Relaxed crystal structures

In5As3S3 (Cm), relaxed in r2SCAN+rVV10:
{"group": "Cm", "cell": {"a": 7.107, "b": 12.464, "c": 7.248, "beta": 110.05}, "sites": [["In", "4b", 0, 0.3399, 0], ["In", "2a", 0.489, 0, 0.5402], ["In", "4b", -0.0075, 0.1625, 0.5296], ["As", "4b", 0.1041, 0.3323, 0.3861], ["As", "2a", 0.6881, 0, 0.9134], ["S", "2a", 0.1106, 0, 0.3973], ["S", "4b", 0.1198, 0.1625, 0.8974]]}

YAsS (Pnma), relaxed in r2SCANh:
{"group": "Pnma", "cell": {"a": 16.981, "b": 3.809, "c": 3.856}, "sites": [["Y", "4c", 0.1457, 0.25, 0.2319], ["As", "4c", 0.0017, 0.25, 0.7122], ["S", "4c", 0.313, 0.25, 0.2345]]}

ZrAsS (P4/nmm), relaxed in r2SCAN+rVV10:
{"group": "P4/nmm", "origin": 2, "cell": {"a": 3.762, "c": 7.732}, "sites": [["Zr", "2c", 0.25, 0.25, 0.2726], ["As", "2a", 0.75, 0.25, 0], ["S", "2c", 0.25, 0.25, 0.6256]]}
